Relaxed structures from a DFT study of Ti(OiPr)4 adsorbed on 4H-SiC(0001), with one OH on each top Si atom

They can include metastable forms and reference structures, such as a clean host or a free molecule. Learned potentials proposed many of the starting structures, and made any amorphous part.

A slab (C100H72O26Si88Ti), relaxed in r2SCAN+rVV10 with the first 66 atoms held:
287
Lattice="14.0911 0 0 -4.026 12.7843 0 0 0 35" pbc="T T F"
H 0 0 5
H 3.02 0.581 5
H 6.039 1.162 5
H 9.059 1.743 5
H 12.078 2.324 5
H 1.007 2.905 5
H 4.026 3.486 5
H 7.046 4.067 5
H 10.065 4.649 5
H -1.006 5.23 5
H 2.013 5.811 5
H 5.033 6.392 5
H 8.052 6.973 5
H 11.072 7.554 5
H 0 8.135 5
H 3.02 8.716 5
H 6.039 9.297 5
H 9.059 9.879 5
H -2.013 10.46 5
H 1.007 11.041 5
H 4.026 11.622 5
H 7.046 12.203 5
C 0 0 6.098
C 3.019 0.581 6.098
C 6.039 1.162 6.098
C 9.059 1.743 6.098
C 12.078 2.324 6.098
C 1.006 2.906 6.098
C 4.026 3.487 6.098
C 7.045 4.068 6.098
C 10.065 4.649 6.098
C -1.006 5.23 6.098
C 2.013 5.811 6.098
C 5.032 6.392 6.098
C 8.052 6.973 6.098
C 11.072 7.554 6.098
C 0 8.136 6.098
C 3.019 8.717 6.098
C 6.039 9.298 6.098
C 9.059 9.879 6.098
C -2.013 10.46 6.098
C 1.006 11.041 6.098
C 4.026 11.622 6.098
C 7.045 12.203 6.098
Si 9.394 0 6.729
Si 12.414 0.581 6.729
Si 1.342 1.162 6.729
Si 4.362 1.743 6.729
Si 7.381 2.324 6.729
Si 10.4 2.906 6.729
Si -0.671 3.487 6.729
Si 2.349 4.068 6.729
Si 5.368 4.649 6.729
Si 8.387 5.23 6.729
Si 11.407 5.811 6.729
Si 0.336 6.392 6.729
Si 3.355 6.973 6.729
Si 6.375 7.554 6.729
Si 9.394 8.136 6.729
Si -1.677 8.717 6.729
Si 1.342 9.298 6.729
Si 4.362 9.879 6.729
Si 7.381 10.46 6.729
Si 10.4 11.041 6.729
Si -0.671 11.622 6.729
Si 2.349 12.203 6.729
C 9.395 -0.001 8.616
C 12.413 0.582 8.616
C 1.342 1.162 8.616
C 4.361 1.745 8.616
C 7.382 2.324 8.616
C 10.4 2.907 8.616
C -0.67 3.486 8.616
C 2.348 4.069 8.617
C 5.368 4.649 8.617
C 8.387 5.231 8.616
C 11.407 5.811 8.616
C 0.335 6.393 8.617
C 3.355 6.973 8.617
C 6.373 7.555 8.617
C 9.394 8.135 8.616
C -1.677 8.717 8.618
C 1.343 9.297 8.618
C 4.36 9.879 8.617
C 7.381 10.459 8.617
C 10.401 11.041 8.617
C -0.67 11.622 8.617
C 2.348 12.204 8.617
Si -0.001 0.001 9.245
Si 3.02 0.58 9.245
Si 6.038 1.163 9.243
Si 9.059 1.742 9.244
Si 12.077 2.325 9.244
Si 1.007 2.904 9.245
Si 4.024 3.488 9.246
Si 7.046 4.067 9.245
Si 10.064 4.65 9.244
Si -1.006 5.229 9.245
Si 2.012 5.813 9.248
Si 5.032 6.392 9.248
Si 8.051 6.974 9.245
Si 11.072 7.553 9.245
Si 0 8.136 9.249
Si 3.02 8.714 9.248
Si 6.037 9.298 9.246
Si 9.06 9.877 9.245
Si -2.013 10.46 9.247
Si 1.006 11.039 9.247
Si 4.025 11.623 9.245
Si 7.046 12.202 9.245
C -0.002 0.003 11.128
C 3.022 0.579 11.127
C 6.037 1.165 11.125
C 9.062 1.74 11.127
C 12.076 2.327 11.127
C 1.01 2.902 11.128
C 4.024 3.49 11.129
C 7.049 4.065 11.127
C 10.062 4.652 11.127
C -1.004 5.226 11.126
C 2.01 5.814 11.131
C 5.034 6.39 11.132
C 8.049 6.976 11.127
C 11.074 7.551 11.127
C -0.001 8.138 11.133
C 3.022 8.712 11.133
C 6.036 9.299 11.13
C 9.062 9.875 11.128
C -2.013 10.462 11.132
C 1.008 11.037 11.13
C 4.024 11.625 11.127
C 7.049 12.2 11.127
Si 7.713 0.586 11.759
Si 10.74 1.157 11.762
Si -0.339 1.747 11.762
Si 2.688 2.32 11.764
Si 5.701 2.909 11.76
Si 8.727 3.482 11.762
Si 11.738 4.072 11.761
Si 0.674 4.644 11.763
Si 3.685 5.235 11.768
Si 6.713 5.807 11.764
Si 9.726 6.396 11.762
Si -1.339 6.968 11.763
Si 1.674 7.556 11.775
Si 4.7 8.132 11.771
Si 7.713 8.72 11.762
Si 10.741 9.292 11.764
Si -0.338 9.88 11.773
Si 2.687 10.455 11.764
Si 5.701 11.044 11.762
Si 8.728 11.617 11.762
Si -2.352 12.207 11.763
Si 0.674 12.78 11.761
C 7.703 0.591 13.649
C 5.693 2.912 13.649
C -1.338 6.956 13.648
C 0.676 12.772 13.649
C 10.742 1.145 13.654
C -0.351 1.75 13.653
C 2.689 2.31 13.658
C 8.729 3.47 13.654
C 11.726 4.074 13.651
C 0.675 4.633 13.651
C 3.676 5.236 13.661
C 6.715 5.796 13.656
C 9.714 6.4 13.654
C 1.667 7.558 13.671
C 4.702 8.122 13.668
C 7.704 8.723 13.651
C 10.744 9.28 13.656
C -0.346 9.883 13.671
C 2.691 10.447 13.651
C 5.692 11.048 13.653
C 8.73 11.605 13.655
C -2.362 12.212 13.653
Si 14.071 0.006 14.262
Si 3.024 0.559 14.261
Si 6.019 1.167 14.26
Si 9.062 1.721 14.26
Si 12.056 2.331 14.261
Si 1.007 2.885 14.262
Si 4.01 3.489 14.259
Si 7.049 4.045 14.26
Si 10.043 4.655 14.261
Si -1.005 5.206 14.26
Si 1.991 5.81 14.285
Si 5.033 6.37 14.267
Si 8.031 6.979 14.262
Si 11.077 7.529 14.262
Si -0.018 8.131 14.282
Si 3.019 8.701 14.277
Si 6.023 9.303 14.267
Si 9.063 9.854 14.261
Si -2.033 10.466 14.265
Si 1.014 11.025 14.271
Si 4.007 11.63 14.251
Si 7.05 12.18 14.262
O 13.944 0.007 15.913
O 3.002 0.434 15.913
O 5.907 1.166 15.912
O 9.038 1.596 15.912
O 11.929 2.327 15.911
O 0.973 2.745 15.911
O 3.926 3.475 15.913
O 7.022 3.92 15.912
O 9.916 4.65 15.912
O -1.036 5.068 15.909
O 1.825 5.701 15.915
O 5.009 6.232 15.916
O 7.909 6.976 15.914
O 11.066 7.406 15.914
O -0.196 8.019 15.91
O 2.944 8.619 15.916
O 5.936 9.303 15.915
O 9.04 9.732 15.913
O -2.183 10.486 15.913
O 0.996 10.963 15.913
O 3.891 11.639 15.9
O 7.035 12.063 15.915
H 3.858 0.657 16.309
H 0.207 0.82 16.308
H 9.889 1.834 16.311
H 6.252 1.984 16.303
H 1.798 3.039 16.328
H 12.29 3.137 16.308
H 7.869 4.168 16.316
H 4.361 4.257 16.291
H -0.186 5.327 16.304
H 10.276 5.457 16.312
H 5.835 6.537 16.322
H -2.144 7.58 16.288
H 8.262 7.788 16.311
H 9.893 9.972 16.309
H 6.344 10.091 16.305
H 1.866 11.094 16.318
H -1.822 11.3 16.301
H 7.888 12.31 16.307
H 4.226 12.465 16.285
H 3.678 9.008 16.423
H 2.238 6.337 16.532
H 0.361 8.532 16.527
H -1.154 9.492 17.8
H 3.387 4.933 17.973
H 5.127 10.968 17.966
H 0.074 11.591 18.187
O 2.653 6.785 18.31
O 0.758 9.046 18.287
O 3.721 9.586 18.414
H 2.971 12.119 18.401
H 5.241 6.438 18.662
C -0.504 9.579 18.677
C 3.261 5.609 18.827
C 4.522 10.678 18.833
Ti 2.366 8.487 18.911
C -0.357 11.048 19.029
C 3.637 11.85 19.224
H -1.331 11.483 19.265
H 1.369 4.726 19.359
C 4.626 5.935 19.408
H -1.14 7.7 19.526
H 4.241 12.723 19.478
H 6.04 9.381 19.643
H 5.139 5.025 19.727
C 2.329 4.949 19.828
C -1.086 8.752 19.811
H 0.296 11.169 19.898
C 5.44 10.236 19.958
H -2.093 9.096 20.055
H 3.025 11.587 20.092
H 2.758 4.015 20.198
H 6.113 11.046 20.247
H 4.522 6.595 20.274
H 2.154 5.615 20.676
O 2.298 8.465 20.684
H -0.464 8.839 20.705
H 4.85 9.943 20.831
H 1.061 10.376 22.022
C 2.09 8.476 22.08
H 1.174 7.901 22.274
H 3.376 6.773 22.433
H 2.794 10.491 22.373
H 4.183 8.344 22.572
C 1.89 9.906 22.553
C 3.258 7.801 22.777
H 1.671 9.925 23.622
H 3.096 7.788 23.856

A slab (C100H72O26Si88Ti), relaxed in r2SCAN+rVV10 with the first 66 atoms held:
287
Lattice="14.0911 0 0 -4.026 12.7843 0 0 0 35" pbc="T T F"
H 0 0 5
H 3.02 0.581 5
H 6.039 1.162 5
H 9.059 1.743 5
H 12.078 2.324 5
H 1.007 2.905 5
H 4.026 3.486 5
H 7.046 4.067 5
H 10.065 4.649 5
H -1.006 5.23 5
H 2.013 5.811 5
H 5.033 6.392 5
H 8.052 6.973 5
H 11.072 7.554 5
H 0 8.135 5
H 3.02 8.716 5
H 6.039 9.297 5
H 9.059 9.879 5
H -2.013 10.46 5
H 1.007 11.041 5
H 4.026 11.622 5
H 7.046 12.203 5
C 0 0 6.098
C 3.019 0.581 6.098
C 6.039 1.162 6.098
C 9.059 1.743 6.098
C 12.078 2.324 6.098
C 1.006 2.906 6.098
C 4.026 3.487 6.098
C 7.045 4.068 6.098
C 10.065 4.649 6.098
C -1.006 5.23 6.098
C 2.013 5.811 6.098
C 5.032 6.392 6.098
C 8.052 6.973 6.098
C 11.072 7.554 6.098
C 0 8.136 6.098
C 3.019 8.717 6.098
C 6.039 9.298 6.098
C 9.059 9.879 6.098
C -2.013 10.46 6.098
C 1.006 11.041 6.098
C 4.026 11.622 6.098
C 7.045 12.203 6.098
Si 9.394 0 6.729
Si 12.414 0.581 6.729
Si 1.342 1.162 6.729
Si 4.362 1.743 6.729
Si 7.381 2.324 6.729
Si 10.4 2.906 6.729
Si -0.671 3.487 6.729
Si 2.349 4.068 6.729
Si 5.368 4.649 6.729
Si 8.387 5.23 6.729
Si 11.407 5.811 6.729
Si 0.336 6.392 6.729
Si 3.355 6.973 6.729
Si 6.375 7.554 6.729
Si 9.394 8.136 6.729
Si -1.677 8.717 6.729
Si 1.342 9.298 6.729
Si 4.362 9.879 6.729
Si 7.381 10.46 6.729
Si 10.4 11.041 6.729
Si -0.671 11.622 6.729
Si 2.349 12.203 6.729
C 9.395 -0.001 8.617
C 12.413 0.581 8.618
C 1.342 1.161 8.617
C 4.361 1.743 8.617
C 7.381 2.324 8.616
C 10.4 2.907 8.616
C -0.671 3.486 8.617
C 2.348 4.068 8.616
C 5.369 4.647 8.616
C 8.387 5.231 8.616
C 11.407 5.811 8.618
C 0.335 6.393 8.616
C 3.356 6.972 8.616
C 6.374 7.555 8.617
C 9.394 8.135 8.617
C -1.679 8.718 8.617
C 1.342 9.297 8.615
C 4.361 9.88 8.616
C 7.382 10.459 8.617
C 10.399 11.042 8.617
C -0.671 11.621 8.617
C 2.349 12.204 8.617
Si 14.089 0 9.247
Si 3.02 0.579 9.245
Si 6.038 1.163 9.245
Si 9.059 1.742 9.245
Si 12.077 2.325 9.245
Si 1.007 2.904 9.245
Si 4.025 3.487 9.245
Si 7.046 4.066 9.245
Si 10.064 4.65 9.245
Si -1.006 5.229 9.245
Si 2.012 5.812 9.244
Si 5.033 6.39 9.244
Si 8.051 6.974 9.245
Si 11.072 7.555 9.247
Si -0.002 8.136 9.244
Si 3.02 8.715 9.243
Si 6.038 9.299 9.246
Si 9.059 9.878 9.248
Si -2.016 10.46 9.247
Si 1.007 11.04 9.244
Si 4.026 11.623 9.247
Si 7.046 12.201 9.248
C 14.088 0.002 11.131
C 3.023 0.577 11.129
C 6.037 1.165 11.128
C 9.061 1.74 11.127
C 12.076 2.328 11.127
C 1.01 2.902 11.128
C 4.024 3.489 11.128
C 7.048 4.064 11.128
C 10.063 4.652 11.128
C -1.004 5.227 11.128
C 2.01 5.813 11.127
C 5.035 6.387 11.126
C 8.05 6.975 11.127
C 11.074 7.554 11.132
C -0.003 8.137 11.126
C 3.021 8.713 11.124
C 6.036 9.301 11.129
C 9.061 9.876 11.132
C -2.017 10.462 11.132
C 1.01 11.038 11.127
C 4.026 11.624 11.132
C 7.048 12.199 11.133
Si 7.713 0.585 11.763
Si 10.74 1.158 11.764
Si -0.34 1.748 11.762
Si 2.688 2.319 11.763
Si 5.7 2.909 11.763
Si 8.727 3.482 11.763
Si 11.739 4.072 11.762
Si 0.675 4.644 11.762
Si 3.686 5.233 11.761
Si 6.714 5.806 11.763
Si 9.726 6.396 11.763
Si -1.338 6.969 11.763
Si 1.673 7.558 11.76
Si 4.699 8.13 11.759
Si 7.712 8.719 11.764
Si 10.737 9.295 11.774
Si -0.338 9.882 11.76
Si 2.688 10.454 11.762
Si 5.701 11.043 11.773
Si 8.726 11.616 11.771
Si -2.352 12.207 11.766
Si 0.675 12.779 11.763
C 4.7 8.117 13.643
C 7.702 8.721 13.649
C -0.347 9.884 13.647
C 7.703 0.589 13.654
C 10.742 1.15 13.651
C -0.35 1.753 13.652
C 2.691 2.308 13.655
C 5.689 2.913 13.655
C 8.728 3.471 13.655
C 11.728 4.076 13.654
C 0.677 4.633 13.655
C 3.675 5.236 13.653
C 6.715 5.794 13.656
C 9.717 6.398 13.654
C -1.336 6.959 13.655
C 1.662 7.561 13.651
C 10.736 9.287 13.674
C 2.691 10.442 13.654
C 5.693 11.046 13.672
C 8.729 11.607 13.665
C -2.361 12.21 13.658
C 0.679 12.767 13.655
Si 14.072 0.008 14.259
Si 3.024 0.559 14.264
Si 6.019 1.168 14.262
Si 9.063 1.722 14.262
Si 12.057 2.331 14.262
Si 1.009 2.883 14.262
Si 4.005 3.493 14.262
Si 7.049 4.046 14.264
Si 10.044 4.654 14.262
Si -1.004 5.209 14.263
Si 1.991 5.817 14.261
Si 5.033 6.371 14.258
Si 8.033 6.979 14.26
Si 11.073 7.534 14.265
Si -0.02 8.141 14.261
Si 3.024 8.69 14.258
Si 6.019 9.292 14.273
Si 9.048 9.859 14.283
Si -2.028 10.464 14.27
Si 1.011 11.016 14.258
Si 4.005 11.626 14.264
Si 7.05 12.189 14.28
O 13.946 0.018 15.907
O 3.014 0.443 15.917
O 5.891 1.168 15.914
O 9.036 1.605 15.914
O 11.939 2.33 15.914
O 0.986 2.758 15.913
O 3.88 3.488 15.913
O 7.027 3.921 15.915
O 9.92 4.637 15.913
O -1.03 5.081 15.913
O 1.865 5.812 15.911
O 4.996 6.238 15.909
O 7.929 6.975 15.911
O 11.05 7.4 15.912
O -0.135 8.134 15.911
O 3.015 8.565 15.91
O 5.834 9.17 15.9
O 8.896 9.695 15.912
O -2.081 10.459 15.916
O 0.988 10.893 15.911
O 3.851 11.637 15.911
O 7.012 12.127 15.921
H 3.865 0.701 16.306
H 0.211 0.831 16.301
H 9.895 1.821 16.311
H 6.248 1.978 16.312
H 1.835 3 16.316
H 12.292 3.144 16.308
H 7.883 4.144 16.316
H 4.239 4.295 16.314
H -0.186 5.332 16.319
H 10.304 5.428 16.324
H 5.817 6.544 16.324
H 2.222 6.621 16.311
H -2.218 7.701 16.327
H 8.28 7.795 16.298
H 3.902 8.727 16.276
H 0.215 8.947 16.31
H 1.841 11.137 16.306
H -1.625 11.227 16.295
H 4.231 12.434 16.313
H 7.85 12.345 16.354
H 6.335 9.723 16.532
H 9.408 10.215 16.561
H 4.601 10.339 17.771
H -2.979 11.832 17.783
H 10.069 6.816 18.017
H 7.596 6.082 18.105
O 6.549 10.21 18.316
O 9.447 10.84 18.347
H 5.445 12.58 18.378
C 5.193 10.467 18.683
C -3.485 11.586 18.719
H 13.548 0.663 18.757
H -2.308 9.812 19.031
C 10.115 6.602 19.086
C 5.057 11.906 19.145
H 10.392 5.556 19.229
C 7.667 5.991 19.19
Ti 8.102 9.979 19.242
H 4.009 12.153 19.33
C 0.129 0.093 19.402
H 7.882 4.949 19.437
H 4.876 8.441 19.352
H 10.892 7.232 19.524
O 8.428 8.244 19.478
H 1.007 0.707 19.613
H 6.705 6.258 19.632
C -2.572 10.723 19.57
C 8.767 6.895 19.719
C 4.732 9.459 19.722
H -1.653 11.26 19.817
H 3.673 9.598 19.948
H 5.624 12.067 20.065
H 9.678 12.668 20.341
H -3.07 10.447 20.505
H 5.301 9.577 20.649
H 8.839 6.775 20.809
O 7.897 10.709 20.862
H 7.296 8.443 22.115
C 7.716 10.558 22.255
H 8.991 8.833 22.439
H 6.671 10.823 22.472
C 7.959 9.115 22.662
H 8.442 12.55 22.657
H 9.676 11.285 22.773
C 8.632 11.527 22.982
H 7.784 8.985 23.732
H 8.471 11.469 24.06

The free adsorbate (C12H28O4Ti), relaxed in r2SCAN+rVV10:
45
C12H28O4Ti
Ti -0.204 -0.394 -0.769
C 1.107 3.176 -0.591
C 1.744 1.972 -1.266
C 2.925 1.434 -0.476
O 0.778 0.957 -1.442
H 0.258 3.537 -1.171
H 0.756 2.898 0.406
H 1.83 3.988 -0.49
H 2.085 2.265 -2.269
H 2.589 1.1 0.509
H 3.377 0.588 -0.993
H 3.685 2.207 -0.344
C -3.977 0.701 0.094
C -3.063 0.774 -1.118
C -2.582 2.189 -1.389
O -1.97 -0.093 -0.917
H -4.283 -0.329 0.278
H -3.451 1.07 0.979
H -4.87 1.311 -0.057
H -3.609 0.406 -1.998
H -1.896 2.205 -2.237
H -3.424 2.848 -1.606
H -2.053 2.577 -0.515
C -0.493 0.955 2.752
C -0.521 -0.472 2.231
C 0.123 -1.452 3.196
O 0.165 -0.532 0.993
H -1.028 1.033 3.7
H 0.539 1.277 2.906
H -0.963 1.631 2.034
H -1.565 -0.768 2.059
H 1.167 -1.18 3.363
H 0.089 -2.463 2.792
H -0.397 -1.444 4.156
C 0.921 -3.917 -0.416
C 1.155 -2.988 -1.596
C 2.555 -2.395 -1.584
O 0.187 -1.961 -1.591
H 1.624 -4.753 -0.434
H -0.094 -4.313 -0.441
H 1.057 -3.367 0.517
H 1.014 -3.549 -2.53
H 3.312 -3.178 -1.669
H 2.681 -1.696 -2.412
H 2.723 -1.857 -0.646
